Relaxed surfaces of Ru8GeSi7 (Pm-3m)

Miller indices refer to the conventional cell with roughly a = 5.8 Å. A slab's termination, or an adsorbate's site, needn't be the most stable one. Unless it was free, the lattice is the bulk crystal's, which may come from another functional.

A (110) slab (3 Ge, 24 Ru and 21 Si atoms), relaxed in PBEsol with the first 16 atoms held:
48
Lattice="5.8431 0 0 0 8.2633 0 0 0 24.7666" pbc="T T F"
Ru 1.473 4.132 11.342
Ru 4.37 4.132 11.342
Ru 1.473 0 11.377
Ru 4.37 0 11.377
Si 0 2.066 11.359
Si 2.922 2.066 11.359
Si 0 6.197 11.359
Si 2.922 6.197 11.359
Si 0 0 13.425
Si 2.922 0 13.425
Ru 1.473 2.048 13.425
Ru 4.37 2.048 13.425
Ge 0 4.132 13.425
Si 2.922 4.132 13.425
Ru 1.473 6.215 13.425
Ru 4.37 6.215 13.425
Si 0 2.075 7.178
Si 2.922 2.069 7.185
Si 0 6.188 7.178
Si 2.922 6.195 7.185
Ru 1.479 0 7.304
Ru 4.364 0 7.304
Ru 1.459 4.132 7.327
Ru 4.384 4.132 7.327
Si 2.922 0 9.246
Ge 0 0 9.263
Ru 1.471 2.078 9.347
Ru 4.372 2.078 9.347
Si 0 4.132 9.254
Si 2.922 4.132 9.256
Ru 1.471 6.185 9.347
Ru 4.372 6.185 9.347
Ru 1.466 0 15.424
Ru 4.377 0 15.424
Ru 1.474 4.132 15.447
Ru 4.369 4.132 15.447
Si 0 2.037 15.541
Si 2.922 2.063 15.529
Si 0 6.226 15.541
Si 2.922 6.2 15.529
Si 2.922 0 17.529
Ru 1.46 2.078 17.456
Ru 4.383 2.078 17.456
Si 0 4.132 17.545
Ru 1.46 6.185 17.456
Ru 4.383 6.185 17.456
Si 2.922 4.132 17.581
Ge 0 0 17.937

A (100) slab (2 Ge, 16 Ru and 14 Si atoms), relaxed in PBEsol with the first 12 atoms held:
32
Lattice="5.8431 0 0 0 5.8431 0 0 0 26.1061" pbc="T T F"
Ru 1.473 1.473 11.58
Ru 4.37 1.473 11.58
Ru 1.473 4.37 11.58
Ru 4.37 4.37 11.58
Ge 0 0 13.053
Si 2.922 0 13.053
Si 0 2.922 13.053
Si 2.922 2.922 13.053
Ru 1.473 1.473 14.526
Ru 4.37 1.473 14.526
Ru 1.473 4.37 14.526
Ru 4.37 4.37 14.526
Si 2.922 0 7.543
Si 0 2.922 7.543
Ru 1.461 1.461 8.728
Ru 4.382 1.461 8.728
Ru 1.461 4.382 8.728
Ru 4.382 4.382 8.728
Si 0 0 9.95
Si 2.922 2.922 9.964
Si 2.922 0 10.163
Si 0 2.922 10.163
Si 0 0 15.963
Si 2.922 2.922 15.952
Si 2.922 0 16.149
Si 0 2.922 16.149
Ru 1.463 1.463 17.372
Ru 4.38 1.463 17.372
Ru 1.463 4.38 17.372
Ru 4.38 4.38 17.372
Si 2.922 2.922 18.561
Ge 0 0 18.732

A (320) slab (7 Ge, 56 Ru and 49 Si atoms), relaxed in PBEsol with the first 44 atoms held:
112
Lattice="5.8431 0 0 0 21.0674 0 0 0 27.3846" pbc="T T F"
Ru 1.473 19.855 11.649
Ru 4.37 19.855 11.649
Ru 1.473 9.301 11.663
Ru 4.37 9.301 11.663
Si 0 0.81 12.072
Si 2.922 0.81 12.072
Ge 0 11.344 12.072
Si 2.922 11.344 12.072
Ru 1.473 2.833 12.494
Ru 4.37 2.833 12.494
Ru 1.473 13.387 12.48
Ru 4.37 13.387 12.48
Si 0 4.862 12.882
Si 2.922 4.862 12.882
Si 0 15.395 12.882
Si 2.922 15.395 12.882
Ru 1.473 6.891 13.27
Ru 4.37 6.891 13.27
Ru 1.473 17.404 13.284
Ru 4.37 17.404 13.284
Si 0 8.913 13.692
Si 2.922 8.913 13.692
Ge 0 19.447 13.692
Si 2.922 19.447 13.692
Ru 1.473 0.422 14.101
Ru 4.37 0.422 14.101
Ru 1.473 10.935 14.115
Ru 4.37 10.935 14.115
Si 0 2.431 14.503
Si 2.922 2.431 14.503
Si 0 12.965 14.503
Si 2.922 12.965 14.503
Ru 1.473 4.439 14.904
Ru 4.37 4.439 14.904
Ru 1.473 14.994 14.891
Ru 4.37 14.994 14.891
Ge 0 6.482 15.313
Si 2.922 6.482 15.313
Si 0 17.016 15.313
Si 2.922 17.016 15.313
Ru 1.473 8.525 15.721
Ru 4.37 8.525 15.721
Ru 1.473 19.038 15.735
Ru 4.37 19.038 15.735
Si 2.922 18.974 7.478
Ru 1.443 20.851 7.761
Ru 4.4 20.851 7.761
Si 2.922 1.681 7.973
Si 0 1.764 8.027
Ru 1.494 3.687 8.52
Ru 4.349 3.687 8.52
Si 0 5.711 8.784
Si 2.922 5.733 8.784
Ge 0 16.362 8.857
Ru 1.454 7.686 9.316
Ru 4.389 7.686 9.316
Ru 1.468 18.294 9.277
Ru 4.375 18.294 9.277
Si 0 9.732 9.566
Si 2.922 9.726 9.58
Si 0 20.2 9.559
Si 2.922 20.363 9.639
Ru 1.466 1.238 10.134
Ru 4.377 1.238 10.134
Ru 1.48 11.717 10.115
Ru 4.363 11.717 10.115
Ge 0 3.28 10.443
Si 2.922 3.251 10.43
Si 0 13.715 10.424
Si 2.922 13.741 10.391
Ru 1.473 5.287 10.918
Ru 4.37 5.287 10.918
Ru 1.452 15.731 10.876
Ru 4.391 15.731 10.876
Si 2.922 17.741 11.097
Si 0 7.308 11.221
Si 2.922 7.313 11.22
Si 0 17.783 11.242
Si 0 10.547 16.115
Si 0 0.007 16.181
Si 2.922 21.05 16.163
Si 2.922 10.612 16.281
Ru 1.468 2.022 16.455
Ru 4.375 2.022 16.455
Ru 1.453 12.619 16.508
Ru 4.39 12.619 16.508
Si 2.922 4.028 16.945
Si 2.922 14.641 16.927
Si 0 3.979 16.957
Ge 0 14.621 17.217
Ru 1.471 6.032 17.263
Ru 4.372 6.032 17.263
Ru 1.463 16.667 17.251
Ru 4.38 16.667 17.251
Si 2.922 7.979 17.747
Si 0 8.159 17.84
Si 0 18.638 17.77
Si 2.922 18.636 17.8
Ru 1.466 10.066 18.112
Ru 4.378 10.066 18.112
Ru 1.457 20.666 18.067
Ru 4.386 20.666 18.067
Si 0 11.9 18.338
Si 2.922 1.58 18.531
Ru 1.474 3.621 18.846
Ru 4.369 3.621 18.846
Ge 0 1.523 18.934
Si 0 5.541 19.305
Si 2.922 5.601 19.397
Ru 1.448 7.51 19.626
Ru 4.395 7.51 19.626
Si 2.922 9.392 19.91

A (211) slab (5 Ge, 40 Ru and 35 Si atoms), relaxed in PBEsol:
80
Lattice="8.2633 0 0 0 10.1205 0 0 0 26.3672" pbc="T T F"
Si 2.052 1.697 7.395
Ru 2.058 4.268 7.444
Si 2.039 6.749 7.379
Ru 2.061 9.325 7.441
Ge 4.323 10.066 8.096
Si 4.122 5.019 8.422
Si 8.256 5.024 8.391
Si 8.262 10.086 8.412
Ru 0.026 2.487 8.54
Ru 4.098 2.478 8.548
Ru 4.074 7.531 8.531
Ru 0.038 7.563 8.528
Si 6.192 3.345 9.51
Si 6.178 8.413 9.471
Ru 6.202 0.784 9.596
Si 2.064 3.334 9.624
Ru 6.183 5.822 9.588
Si 2.082 8.419 9.62
Ru 2.047 0.81 9.749
Ru 2.077 5.858 9.746
Si 4.132 1.639 10.776
Si 0.003 1.66 10.788
Ru 4.147 4.208 10.822
Ru 8.245 4.179 10.84
Si 4.14 6.728 10.789
Ge 8.243 6.727 10.803
Ru 4.145 9.254 10.851
Ru 8.239 9.28 10.851
Si 6.192 5.056 11.933
Si 6.188 10.116 11.93
Ru 2.053 2.532 12.001
Ru 6.211 2.501 11.995
Si 2.062 5.039 12.025
Ru 2.074 7.605 12.014
Ru 6.181 7.572 12.022
Si 2.064 10.099 12.021
Ru 4.133 0.822 13.183
Ru 8.256 0.853 13.168
Ge 4.144 3.373 13.184
Si 8.249 3.373 13.184
Ru 4.133 5.925 13.184
Ru 8.256 5.894 13.2
Si 4.137 8.434 13.184
Si 8.251 8.434 13.184
Si 2.062 1.708 14.342
Si 2.064 6.769 14.346
Ru 6.181 9.296 14.346
Si 6.192 1.691 14.434
Ru 2.053 4.215 14.366
Ru 6.211 4.246 14.372
Si 6.188 6.751 14.437
Ru 2.074 9.263 14.353
Ru 4.147 2.539 15.545
Ru 8.245 2.568 15.527
Ru 4.145 7.613 15.516
Ru 8.239 7.587 15.517
Si 4.14 0.019 15.578
Ge 8.243 0.02 15.564
Si 0.003 5.087 15.58
Si 4.132 5.108 15.591
Ru 2.077 0.889 16.621
Ru 2.047 5.937 16.618
Si 2.064 3.413 16.743
Si 2.082 8.448 16.747
Ru 6.183 0.925 16.779
Ru 6.202 5.963 16.771
Si 6.192 3.402 16.857
Si 6.178 8.454 16.896
Ru 0.026 4.26 17.827
Ru 4.098 4.269 17.819
Ru 0.038 9.304 17.84
Ru 4.074 9.336 17.836
Si 4.122 1.728 17.946
Si 8.256 1.723 17.976
Si 8.262 6.782 17.956
Ge 4.323 6.801 18.271
Ru 2.058 2.478 18.923
Ru 2.061 7.543 18.926
Si 2.052 5.05 18.972
Si 2.039 10.118 18.989

A (211) slab (5 Ge, 40 Ru and 35 Si atoms), relaxed in PBEsol with the first 32 atoms held:
80
Lattice="8.2633 0 0 0 10.1205 0 0 0 25.1846" pbc="T T F"
Si 0 1.687 10.798
Si 4.132 1.687 10.798
Ru 0 4.196 10.798
Ru 4.132 4.224 10.778
Ge 0 6.747 10.798
Si 4.132 6.747 10.798
Ru 0 9.298 10.798
Ru 4.132 9.27 10.818
Si 2.066 0 11.991
Si 6.197 0 11.991
Ru 2.048 2.523 11.981
Ru 6.215 2.523 11.981
Si 2.066 5.06 11.991
Si 6.197 5.06 11.991
Ru 2.083 7.597 12.001
Ru 6.18 7.597 12.001
Ru 4.132 0.822 13.184
Ru 0 0.85 13.163
Si 0 3.373 13.184
Ge 4.132 3.373 13.184
Ru 0 5.896 13.204
Ru 4.132 5.925 13.184
Si 0 8.434 13.184
Si 4.132 8.434 13.184
Si 2.066 1.687 14.376
Si 6.197 1.687 14.376
Ru 2.048 4.224 14.386
Ru 6.215 4.224 14.386
Si 2.066 6.747 14.376
Si 6.197 6.747 14.376
Ru 2.083 9.27 14.366
Ru 6.18 9.27 14.366
Si 2.044 1.679 7.347
Si 6.219 1.679 7.347
Ru 2.077 4.205 7.412
Ru 6.187 4.205 7.412
Si 2.042 6.72 7.354
Si 6.222 6.72 7.354
Ru 1.941 9.241 7.396
Ru 6.322 9.241 7.396
Ge 4.132 0.034 7.736
Si 0 5.033 8.245
Si 4.132 5.036 8.335
Si 0 0.011 8.392
Ru 0 2.506 8.448
Ru 0 7.476 8.446
Ru 4.132 7.548 8.422
Ru 4.132 2.445 8.464
Si 2.075 3.385 9.622
Si 6.189 3.385 9.622
Si 2.106 8.47 9.612
Si 6.157 8.47 9.612
Ru 2.041 0.862 9.684
Ru 6.223 0.862 9.684
Ru 2.11 5.915 9.68
Ru 6.153 5.915 9.68
Ru 0 2.54 15.49
Ru 4.132 2.513 15.508
Ru 0 7.572 15.484
Ru 4.132 7.581 15.503
Ge 0 10.119 15.549
Si 4.132 10.113 15.54
Si 0 5.063 15.556
Si 4.132 5.077 15.558
Ru 2.073 0.931 16.735
Ru 6.19 0.931 16.735
Ru 2.05 5.97 16.712
Ru 6.213 5.97 16.712
Si 2.064 3.408 16.862
Si 6.199 3.408 16.862
Si 2.078 8.456 16.88
Si 6.186 8.456 16.88
Si 0 1.722 17.841
Si 4.132 1.727 17.836
Ru 0 4.235 17.761
Ru 4.132 4.234 17.752
Si 0 6.769 17.829
Ru 0 9.267 17.787
Ru 4.132 9.343 17.754
Ge 4.132 6.782 18.026
